Relaxed structures from a DFT study of interstitial H near the interface of SiO2 on 4H-SiC(1-100)

They can include metastable forms and reference structures, such as a clean host or a free molecule. Learned potentials proposed many of the starting structures, and made any amorphous part.

A periodic cell (C80H5O69Si112, net moment 1 μB), relaxed in r2SCAN:
266
Lattice="12.3112 0 0 0 10.0772 0 -0.1149 0.7693 25.09" pbc="T T T"
Si 7.63 5.165 0.196
Si 4.535 5.276 0.18
C 7.767 7.069 0.21
C 1.494 7.179 0.242
C 4.609 7.189 0.163
H 3.038 10.026 0.177
Si 1.484 5.289 0.316
Si 10.754 5.14 0.356
C 10.749 7.032 0.38
Si 6.101 2.689 1.142
Si 3.032 2.779 1.126
C 9.158 4.537 1.134
C 6.08 4.573 1.057
Si 3.059 7.759 1.136
Si 6.168 7.77 1.06
Si 12.299 2.647 1.163
Si 9.189 2.693 1.231
C -0.006 4.532 1.178
C 3.039 4.673 1.187
Si 9.219 7.756 1.204
Si 12.286 7.757 1.19
C 3.047 9.627 1.201
C 12.238 9.635 1.196
C 6.172 9.653 1.163
C 9.197 9.651 1.183
Si 1.502 0.191 2.046
Si 4.596 0.2 2.026
C 1.532 2.084 2.034
C 4.556 2.099 2.007
Si 7.669 0.186 2.094
Si 10.727 0.183 2.101
C 7.638 2.083 2.071
C 10.747 2.078 2.076
Si 6.114 5.214 2.881
Si 9.184 5.208 2.922
C 3.054 7.135 2.921
C 6.152 7.113 2.857
C 12.288 7.098 2.946
Si 3.048 5.247 2.951
Si 12.286 5.198 2.953
C 9.211 7.105 2.952
Si 1.515 2.703 3.82
Si 4.573 2.705 3.802
Si 7.654 2.701 3.833
Si 10.744 2.699 3.84
C 1.513 4.592 3.845
C 4.587 4.596 3.808
C 7.647 4.589 3.805
C 10.73 4.587 3.821
Si 1.513 7.743 3.827
Si 4.604 7.749 3.786
Si 7.668 7.732 3.815
Si 10.75 7.728 3.842
C 1.501 9.632 3.824
C 4.597 9.637 3.806
C 7.671 9.62 3.849
C 10.739 9.617 3.857
Si 3.048 0.179 4.701
Si 6.126 0.181 4.712
Si 9.205 0.176 4.739
Si 12.281 0.18 4.728
C 3.045 2.076 4.702
C 6.114 2.075 4.693
C 9.202 2.075 4.722
C 12.283 2.078 4.716
Si 1.504 5.222 5.62
Si 4.588 5.222 5.586
Si 7.658 5.221 5.59
Si 10.735 5.221 5.603
C 1.506 7.116 5.606
C 4.596 7.119 5.571
C 7.668 7.113 5.59
C 10.745 7.111 5.614
Si 3.041 2.7 6.475
Si 6.123 2.698 6.462
Si 9.207 2.701 6.498
Si 12.275 2.701 6.492
C 3.05 4.59 6.497
C 6.119 4.582 6.466
C 9.202 4.59 6.489
C 12.267 4.591 6.504
Si 3.052 7.737 6.479
Si 6.133 7.737 6.471
Si 9.204 7.738 6.498
Si 12.278 7.737 6.509
C 3.043 9.626 6.478
C 6.13 9.627 6.486
C 9.213 9.626 6.507
C 12.279 9.625 6.504
C 4.586 2.073 7.329
C 1.496 2.074 7.367
C 7.662 2.076 7.358
C 10.748 2.083 7.405
Si 1.506 10.255 7.381
Si 4.583 10.258 7.355
Si 7.674 10.261 7.377
Si 10.747 10.26 7.404
Si 6.119 5.214 8.234
C 6.14 7.099 8.23
Si 3.051 5.222 8.282
Si 9.202 5.229 8.27
Si 12.258 5.222 8.288
C 3.053 7.115 8.258
C 9.2 7.119 8.274
C 12.268 7.114 8.298
Si 1.485 2.693 9.136
Si 4.593 2.692 9.085
Si 7.657 2.696 9.131
C 7.652 4.585 9.107
Si 4.63 7.739 9.126
C 4.58 9.62 9.119
C 7.695 9.641 9.147
Si 10.748 2.708 9.196
C 1.486 4.583 9.157
C 4.604 4.58 9.168
C 10.724 4.6 9.219
Si 1.514 7.736 9.157
Si 10.719 7.742 9.19
Si 7.641 7.76 9.165
C 1.497 9.622 9.165
C 10.755 9.63 9.187
C 3.049 2.042 9.926
C 6.105 2.054 9.965
C 9.195 2.074 10.036
Si 3.056 10.223 10.01
Si 6.128 10.221 9.999
C -0.017 2.092 10.121
Si -0.026 10.263 10.092
Si 9.217 10.269 10.054
Si 1.478 5.225 10.924
Si 7.647 5.212 10.856
C 1.514 7.116 10.948
C 4.602 7.076 10.884
Si 4.638 5.198 10.977
Si 10.715 5.25 11.027
C 7.712 7.098 10.95
C 10.704 7.143 11.008
Si 6.141 7.899 11.454
Si 3.031 2.688 11.623
Si 6.065 2.661 11.715
Si 9.211 2.674 11.807
C 9.124 4.547 11.789
C 3.027 4.574 11.753
Si 3.106 7.687 11.78
Si -0.037 7.758 11.816
C 3.076 9.559 11.805
C 6.136 9.702 11.81
Si -0.018 2.745 11.941
C 6.201 4.541 11.873
C -0.049 4.641 11.941
Si 9.169 7.806 11.891
C -0.021 9.619 11.895
C 9.217 9.682 11.855
C 4.512 2.081 12.606
C 7.603 2.107 12.642
C 1.61 2.04 12.666
C 10.734 2.073 12.736
Si 1.567 10.214 12.695
Si 4.584 10.272 12.677
Si 7.653 10.325 12.698
Si 10.761 10.278 12.807
O 8.7 4.934 13.163
O 3.343 6.914 13.244
O 12.231 7.104 13.324
Si 7.16 4.43 13.534
Si 2.992 5.323 13.451
O 8.94 7.556 13.53
Si 0.079 5.506 13.621
O 6.378 7.484 13.677
H 10.664 2.469 13.759
O 7.311 2.821 13.9
O 2.124 2.517 13.968
Si 3.77 2.771 14.136
H 4.607 9.803 14.082
O 1.567 5.265 14.199
H 5.587 7.251 14.181
O 1.724 9.71 14.23
O 7.642 9.739 14.232
O 4.01 4.402 14.333
Si 7.725 8.131 14.444
O 10.811 9.793 14.382
O 11.384 5.092 14.814
O 6.67 5.095 14.897
O 4.22 2.092 15.508
Si 1.767 9.004 15.675
O 2.807 7.749 15.755
Si 11.21 9.416 15.911
O 7.713 7.837 16.023
O 0.25 8.512 15.982
Si 11.327 4.7 16.381
Si 6.119 5.171 16.411
O 5.095 6.449 16.391
O 11.012 3.115 16.484
O 9.999 8.704 16.683
O 11.567 0.644 16.772
Si 4 7.542 16.846
O 2.288 10.109 16.756
Si 4.193 2.858 16.934
O 5.479 3.813 17.003
O 2.951 3.885 17.08
O 10.104 5.473 17.087
O 4.634 9.044 17.103
O 0.441 4.957 17.151
O 7.401 5.331 17.332
Si 8.56 8.374 17.334
Si 11.711 2.049 17.48
O 0.945 2.453 17.729
Si 3.59 10.165 17.733
Si 1.536 3.958 17.84
O 4.161 1.592 17.954
O 7.785 9.651 18.016
Si 8.807 5.55 18.053
O 3.299 7.091 18.235
O 8.723 7.155 18.424
O 11.042 2.121 18.94
O 8.911 4.362 19.168
O 3.186 9.591 19.196
O 1.833 4.366 19.373
Si 8.034 10.219 19.55
Si 3.354 8.016 19.574
O 9.611 9.807 19.642
O 7.902 1.798 19.82
O 4.839 7.797 20.158
Si 8.582 3.255 20.344
O 11.713 8.165 20.343
Si 11.304 2.159 20.541
O 2.102 7.594 20.476
O 7.034 9.328 20.52
Si 10.697 9.379 20.759
Si 1.225 4.349 20.871
O 0.23 3.082 20.999
O 9.934 2.797 21.116
O 0.394 5.737 21.063
Si 0.622 7.344 21.074
Si 6.127 8.072 21.094
O 11.564 10.721 21.064
O 6.947 6.676 21.243
O 7.8 4.183 21.453
O 2.454 4.152 21.941
O 9.695 8.976 21.952
Si 7.813 5.652 22.174
O 9.254 6.428 22.354
O 0.623 7.901 22.576
O 5.498 8.324 22.554
Si 9.389 7.893 23.078
O 2.939 8.959 23.117
Si 2.751 4.508 23.494
Si 4.474 8.924 23.628
O 7.317 5.472 23.719
Si 1.409 8.79 23.653
O 0.773 10.304 23.689
O 4.967 10.49 23.74
O 4.101 5.419 23.757
O 7.648 0.896 23.861
O 10.496 0.868 23.892
O 1.462 5.42 23.904
O 8.009 8.24 23.907
H 10.696 5.492 24.036
O 10.666 8.126 24.053
Si 11.985 1.035 24.57
Si 6.173 1.114 24.559
Si 9.072 1.202 24.605
O 2.862 3.258 24.566
O 5.962 2.724 24.75
O -0.092 2.654 24.77
O 9.082 2.825 24.817

A periodic cell (C80H5O69Si112, charge +1), relaxed in r2SCAN:
266
Lattice="12.3112 0 0 0 10.0772 0 -0.1149 0.7693 25.09" pbc="T T T"
Si 7.638 5.175 0.191
Si 4.544 5.284 0.17
C 7.775 7.079 0.205
C 1.505 7.187 0.237
C 4.619 7.198 0.157
H 3.051 10.036 0.172
Si 10.765 5.15 0.348
Si 1.495 5.297 0.307
C 10.758 7.042 0.371
Si 6.113 2.698 1.135
Si 3.044 2.788 1.116
C 9.169 4.548 1.127
C 6.09 4.583 1.051
Si 3.07 7.769 1.131
Si 6.178 7.78 1.054
Si 0 2.657 1.156
Si 9.201 2.704 1.224
C 0.005 4.543 1.17
C 3.05 4.682 1.179
Si 9.229 7.767 1.197
Si 12.297 7.767 1.183
C 3.059 9.636 1.196
C 12.25 9.645 1.191
C 6.183 9.663 1.157
C 9.209 9.661 1.177
Si 1.515 0.202 2.039
Si 4.609 0.211 2.019
C 1.545 2.094 2.027
C 4.567 2.108 2.001
Si 7.681 0.197 2.088
Si 10.739 0.194 2.094
C 7.649 2.093 2.067
C 10.759 2.088 2.071
Si -0.012 5.207 2.945
Si 6.126 5.224 2.873
Si 9.197 5.219 2.914
Si 3.062 5.256 2.943
C -0.01 7.108 2.942
C 3.07 7.144 2.918
C 6.165 7.123 2.853
C 9.224 7.116 2.947
Si 1.53 2.713 3.812
Si 4.587 2.716 3.794
Si 7.667 2.713 3.826
Si 10.758 2.71 3.832
C 1.528 4.602 3.838
C 4.601 4.607 3.803
C 7.661 4.601 3.8
C 10.744 4.598 3.816
Si 7.68 7.743 3.809
Si 10.764 7.739 3.835
Si 1.528 7.754 3.82
Si 4.62 7.759 3.78
C 1.517 9.642 3.821
C 4.612 9.647 3.803
C 7.684 9.631 3.846
C 10.752 9.628 3.853
Si -0.015 0.191 4.719
Si 3.065 0.191 4.695
Si 6.14 0.193 4.706
Si 9.218 0.189 4.732
C -0.013 2.088 4.709
C 3.061 2.087 4.698
C 6.128 2.087 4.691
C 9.215 2.086 4.718
Si 1.521 5.232 5.611
Si 4.605 5.233 5.579
Si 7.674 5.232 5.583
Si 10.751 5.231 5.594
C 1.525 7.127 5.605
C 4.615 7.13 5.572
C 7.684 7.124 5.589
C 10.761 7.122 5.612
Si -0.019 2.713 6.48
Si 3.059 2.711 6.467
Si 6.138 2.71 6.457
Si 9.222 2.712 6.49
C -0.028 4.602 6.497
C 3.068 4.601 6.492
C 6.135 4.598 6.465
C 9.218 4.601 6.484
Si -0.016 7.749 6.5
Si 3.072 7.748 6.473
Si 9.221 7.749 6.489
Si 6.151 7.75 6.471
C -0.015 9.636 6.498
C 3.065 9.636 6.48
C 6.147 9.637 6.483
C 9.226 9.637 6.506
C 4.604 2.083 7.331
C 1.514 2.085 7.357
C 7.677 2.086 7.358
C 10.765 2.094 7.396
Si 1.525 10.268 7.369
Si 4.607 10.266 7.357
Si 7.684 10.27 7.372
Si 10.765 10.273 7.391
Si 6.137 5.229 8.232
C 6.163 7.122 8.25
Si -0.034 5.231 8.278
Si 3.07 5.227 8.274
Si 9.221 5.233 8.262
C -0.023 7.124 8.293
C 3.072 7.122 8.26
C 9.225 7.127 8.274
Si 1.506 2.704 9.122
Si 4.61 2.706 9.082
Si 7.676 2.713 9.123
C 1.506 4.594 9.148
C 7.668 4.602 9.106
Si 4.628 7.736 9.123
C 4.617 9.621 9.135
Si 10.767 2.719 9.181
C 4.623 4.594 9.167
C 10.741 4.611 9.212
Si 1.53 7.747 9.151
Si 7.695 7.754 9.158
Si 10.745 7.755 9.182
C 1.523 9.633 9.154
C 7.694 9.637 9.154
C 10.771 9.644 9.176
C 3.068 2.051 9.92
C 6.126 2.073 9.972
C 9.21 2.087 10.024
Si 3.078 10.232 10.012
Si 6.15 10.269 10.014
Si 9.229 10.28 10.04
C 0.005 2.104 10.104
Si -0.001 10.277 10.067
Si 1.501 5.24 10.911
Si 7.657 5.237 10.854
C 1.534 7.13 10.943
C 4.66 7.115 10.895
Si 4.66 5.22 10.973
Si 10.731 5.262 11.014
C 7.702 7.14 10.969
C 10.724 7.155 11.002
Si 3.053 2.7 11.615
Si 6.085 2.681 11.723
C 3.047 4.59 11.747
Si 9.218 2.702 11.788
C 9.132 4.578 11.785
Si 3.128 7.699 11.771
Si -0.016 7.764 11.814
Si 6.16 7.791 11.786
C 3.092 9.569 11.81
C 6.167 9.666 11.807
C 9.241 9.695 11.843
Si 0.01 2.769 11.912
C 6.217 4.553 11.873
C -0.026 4.659 11.919
Si 9.202 7.823 11.892
C 0.003 9.631 11.866
C 4.533 2.09 12.601
C 7.624 2.117 12.641
C 1.627 2.053 12.656
C 10.753 2.115 12.686
Si 1.579 10.227 12.687
Si 4.607 10.279 12.669
Si 7.687 10.325 12.699
Si 10.795 10.337 12.717
O 8.708 4.996 13.152
O 3.343 6.925 13.241
O 12.238 7.107 13.326
Si 3.002 5.33 13.448
O 6.287 7.335 13.377
Si 7.173 4.472 13.543
Si 0.091 5.5 13.604
O 9.123 7.593 13.586
H 10.687 2.475 13.722
O 7.354 2.854 13.889
H 5.48 7.245 13.898
O 2.14 2.522 13.961
Si 3.786 2.776 14.13
H 4.636 9.818 14.078
O 1.575 5.265 14.194
O 1.672 9.701 14.225
O 4.021 4.407 14.33
O 7.806 9.792 14.267
O 10.865 9.94 14.32
O 11.382 5.036 14.773
Si 8.41 8.396 14.773
O 6.694 5.086 14.934
O 4.239 2.086 15.495
Si 1.701 9.002 15.673
O 2.695 7.721 15.771
Si 11.142 9.481 15.825
O 7.531 7.828 16.024
O 0.144 8.564 15.984
O 9.651 8.709 16.118
Si 11.268 4.609 16.326
O 10.936 3.021 16.429
Si 6.066 5.188 16.413
O 5.008 6.427 16.359
Si 3.928 7.523 16.828
O 2.218 10.101 16.756
O 11.241 0.534 16.948
Si 4.165 2.842 16.925
O 5.428 3.829 17.017
O 10.013 5.39 16.98
O 2.871 3.806 17.051
O 0.353 4.853 17.143
O 4.563 9.028 17.061
Si 8.393 8.338 17.335
O 7.305 5.413 17.403
Si 11.591 2.001 17.505
O 0.852 2.34 17.662
Si 3.54 10.151 17.717
Si 1.458 3.848 17.818
O 4.13 1.57 17.935
Si 8.775 5.514 18.016
O 7.777 9.662 18.015
O 3.267 7.079 18.237
O 8.825 7.16 18.349
O 10.993 2.205 18.978
O 8.899 4.356 19.148
O 3.153 9.582 19.182
O 1.755 4.251 19.349
Si 3.345 8.012 19.57
O 9.612 9.791 19.615
Si 8.04 10.23 19.572
O 7.904 1.8 19.816
O 4.845 7.814 20.127
O 11.721 8.17 20.337
Si 8.565 3.266 20.352
O 2.112 7.592 20.494
O 7.034 9.331 20.509
Si 11.273 2.183 20.583
Si 10.697 9.377 20.753
Si 1.208 4.332 20.874
O 11.543 0.654 21.047
O 0.398 5.737 21.032
O 0.194 3.087 21.072
Si 0.627 7.342 21.077
Si 6.116 8.077 21.088
O 9.897 2.811 21.154
O 6.949 6.69 21.225
O 7.773 4.204 21.434
O 2.456 4.162 21.924
O 9.685 8.982 21.937
Si 7.806 5.668 22.17
O 9.251 6.438 22.341
O 5.488 8.328 22.541
O 0.62 7.899 22.577
Si 9.387 7.901 23.072
O 2.942 8.968 23.111
Si 2.759 4.516 23.481
Si 1.413 8.796 23.648
Si 4.476 8.934 23.624
O 4.109 5.428 23.745
O 7.316 5.486 23.712
O 0.775 10.309 23.679
O 4.979 10.497 23.733
O 7.659 0.905 23.853
O 10.505 0.878 23.883
O 1.471 5.429 23.894
O 8.007 8.247 23.898
H 10.706 5.504 24.027
O 10.664 8.138 24.044
Si 11.994 1.044 24.563
Si 6.184 1.123 24.552
Si 9.082 1.214 24.599
O 2.872 3.268 24.556
O 5.973 2.733 24.743
O -0.08 2.663 24.764
O 9.091 2.836 24.811

A periodic cell (C80H5O69Si112, charge +1), relaxed in r2SCAN:
266
Lattice="12.3112 0 0 0 10.0772 0 -0.1149 0.7693 25.09" pbc="T T T"
Si 7.626 5.164 0.191
Si 4.532 5.277 0.177
C 7.762 7.069 0.207
C 1.491 7.18 0.241
C 4.606 7.19 0.161
H 3.036 10.027 0.177
Si 1.482 5.29 0.313
Si 10.752 5.141 0.351
C 10.745 7.033 0.376
Si 6.098 2.69 1.139
Si 3.029 2.781 1.125
C 9.155 4.539 1.133
C 6.078 4.575 1.057
Si 3.056 7.761 1.131
Si 6.164 7.771 1.055
Si 12.297 2.649 1.16
Si 9.187 2.695 1.227
C 12.303 4.534 1.177
C 3.037 4.674 1.187
Si 9.215 7.757 1.199
Si 12.283 7.758 1.185
C 3.044 9.629 1.201
C 12.236 9.637 1.195
C 6.169 9.654 1.162
C 9.194 9.652 1.181
Si 1.499 0.193 2.042
Si 4.594 0.202 2.022
C 1.53 2.085 2.035
C 4.553 2.1 2.009
Si 7.666 0.188 2.089
Si 10.725 0.185 2.096
C 7.635 2.084 2.071
C 10.745 2.079 2.076
Si 3.045 5.249 2.948
Si 6.111 5.215 2.876
Si 9.182 5.21 2.916
Si 12.284 5.199 2.948
C 3.053 7.137 2.923
C 6.149 7.115 2.857
C 12.286 7.1 2.947
C 9.208 7.107 2.952
Si 1.513 2.705 3.817
Si 4.571 2.708 3.799
Si 7.652 2.704 3.829
Si 10.742 2.701 3.835
C 1.511 4.594 3.845
C 4.585 4.598 3.809
C 7.645 4.592 3.805
C 10.728 4.589 3.82
Si 1.512 7.746 3.824
Si 7.664 7.734 3.81
Si 10.747 7.73 3.837
Si 4.603 7.751 3.782
C 1.5 9.633 3.825
C 4.595 9.639 3.808
C 7.668 9.622 3.85
C 10.736 9.619 3.857
Si 3.047 0.182 4.698
Si 6.123 0.185 4.706
Si 9.203 0.18 4.733
Si 12.279 0.183 4.722
C 3.043 2.078 4.705
C 6.112 2.078 4.696
C 9.199 2.077 4.722
C 12.281 2.08 4.716
Si 1.502 5.223 5.615
Si 4.585 5.224 5.582
Si 7.657 5.223 5.584
Si 10.735 5.222 5.596
C 1.508 7.118 5.612
C 4.595 7.121 5.576
C 7.665 7.115 5.593
C 10.743 7.113 5.615
Si 3.038 2.702 6.472
Si 6.121 2.701 6.459
Si 9.206 2.703 6.492
Si 12.273 2.704 6.485
C 3.049 4.593 6.499
C 6.117 4.589 6.468
C 9.201 4.592 6.487
C 12.265 4.594 6.503
Si 3.053 7.74 6.479
Si 6.13 7.742 6.468
Si 9.204 7.741 6.489
Si 12.277 7.74 6.503
C 3.043 9.628 6.484
C 6.128 9.629 6.485
C 9.209 9.629 6.51
C 12.277 9.628 6.503
C 4.585 2.074 7.334
C 1.492 2.077 7.366
C 7.66 2.077 7.362
C 10.746 2.086 7.405
Si 1.502 10.26 7.377
Si 4.585 10.258 7.352
Si 7.667 10.261 7.37
Si 10.748 10.264 7.397
Si 6.117 5.219 8.231
C 6.139 7.112 8.248
Si 3.045 5.217 8.28
Si 9.206 5.223 8.261
Si 12.257 5.222 8.282
C 3.053 7.113 8.274
C 9.205 7.117 8.276
C 12.269 7.115 8.296
Si 1.48 2.694 9.131
Si 4.585 2.697 9.082
Si 7.66 2.702 9.124
C 7.65 4.591 9.101
Si 4.611 7.731 9.126
Si 7.67 7.746 9.142
C 4.591 9.612 9.13
Si 10.748 2.711 9.19
C 1.483 4.585 9.157
C 4.603 4.588 9.171
C 10.722 4.603 9.218
Si 1.507 7.74 9.159
Si 10.727 7.747 9.184
C 1.496 9.626 9.165
C 7.676 9.629 9.155
C 10.752 9.635 9.184
C 3.046 2.042 9.923
C 6.104 2.064 9.972
C 9.19 2.077 10.035
Si 3.052 10.224 10.012
Si 6.123 10.261 9.992
Si 9.216 10.273 10.048
C -0.021 2.096 10.121
Si -0.028 10.27 10.092
Si 7.644 5.22 10.841
Si 1.473 5.229 10.922
C 1.512 7.121 10.947
C 4.649 7.105 10.926
Si 4.633 5.205 10.973
Si 10.717 5.254 11.021
C 7.672 7.126 10.956
C 10.704 7.149 11.002
Si 3.025 2.692 11.617
Si 6.053 2.671 11.717
C 3.026 4.581 11.749
Si 6.149 7.817 11.743
Si 9.211 2.683 11.803
C 9.118 4.56 11.78
Si 3.097 7.694 11.786
Si -0.037 7.764 11.821
C 3.069 9.563 11.805
C 6.134 9.664 11.784
C 9.218 9.692 11.849
Si -0.022 2.751 11.937
C 6.2 4.549 11.86
C -0.054 4.647 11.94
Si 9.177 7.821 11.868
C -0.025 9.625 11.895
C 4.508 2.085 12.601
C 7.595 2.121 12.641
C 1.605 2.046 12.661
C 10.728 2.083 12.736
Si 1.561 10.218 12.702
Si 4.574 10.275 12.668
Si 7.652 10.339 12.662
Si 10.764 10.287 12.811
O 8.689 4.941 13.158
O 3.325 6.911 13.237
O 12.222 7.109 13.324
Si 7.157 4.415 13.502
Si 2.978 5.324 13.453
O 8.949 7.559 13.514
Si 0.068 5.511 13.626
O 6.338 7.527 13.555
H 10.663 2.48 13.76
O 7.297 2.825 13.916
O 2.115 2.522 13.962
H 6.056 6.663 13.957
Si 3.756 2.768 14.137
H 4.624 9.814 14.071
O 1.555 5.262 14.198
O 1.726 9.71 14.231
O 7.6 9.752 14.196
O 3.996 4.399 14.331
Si 7.757 8.168 14.417
O 10.798 9.794 14.38
O 11.375 5.103 14.82
O 6.553 5.222 14.761
O 4.212 2.074 15.495
O 2.814 7.742 15.747
Si 1.773 8.999 15.681
Si 11.2 9.405 15.914
O 7.67 7.838 15.971
O 0.248 8.514 15.976
Si 11.371 4.694 16.389
Si 6.128 5.171 16.358
O 5.114 6.435 16.45
O 11.042 3.11 16.466
O 9.967 8.671 16.64
O 11.536 0.628 16.786
Si 4.001 7.536 16.848
O 2.303 10.102 16.756
Si 4.228 2.838 16.925
O 5.529 3.786 16.918
O 3.002 3.871 17.109
O 0.502 4.938 17.119
O 7.524 5.248 17.103
O 4.646 9.031 17.097
O 10.191 5.476 17.15
Si 8.527 8.356 17.309
Si 11.726 2.041 17.473
O 0.969 2.429 17.701
Si 3.61 10.154 17.733
Si 1.568 3.932 17.841
O 4.211 1.574 17.941
Si 8.819 5.513 18.006
O 7.771 9.636 17.991
O 3.276 7.098 18.227
O 8.645 7.112 18.368
O 11.06 2.138 18.931
O 8.838 4.34 19.132
O 3.201 9.593 19.196
O 1.829 4.337 19.377
Si 8.02 10.202 19.535
Si 3.343 8.014 19.574
O 9.597 9.783 19.62
O 7.887 1.778 19.807
O 4.826 7.774 20.155
Si 8.556 3.241 20.331
O 11.697 8.156 20.345
Si 11.296 2.161 20.537
O 2.086 7.605 20.471
O 7.02 9.309 20.497
Si 10.68 9.372 20.751
Si 1.219 4.339 20.877
O 0.218 3.077 21.015
O 9.919 2.801 21.089
O 0.394 5.732 21.057
Si 0.611 7.34 21.073
Si 6.114 8.058 21.087
O 11.541 10.719 21.05
O 6.937 6.665 21.24
O 7.79 4.175 21.447
O 2.451 4.146 21.943
O 9.677 8.979 21.946
Si 7.806 5.644 22.171
O 9.245 6.426 22.352
O 5.492 8.325 22.546
O 0.615 7.895 22.577
Si 9.378 7.892 23.072
O 2.934 8.957 23.114
Si 2.749 4.505 23.493
Si 1.404 8.789 23.647
Si 4.47 8.924 23.621
O 7.313 5.465 23.718
O 0.769 10.303 23.687
O 4.963 10.489 23.74
O 4.099 5.416 23.757
O 7.644 0.897 23.859
O 10.493 0.869 23.89
O 1.461 5.417 23.904
O 8 8.241 23.906
H 10.694 5.491 24.032
O 10.655 8.128 24.049
Si 11.982 1.036 24.565
Si 6.169 1.115 24.555
Si 9.068 1.204 24.601
O 2.861 3.257 24.569
O 5.958 2.725 24.75
O -0.093 2.655 24.77
O 9.078 2.826 24.816
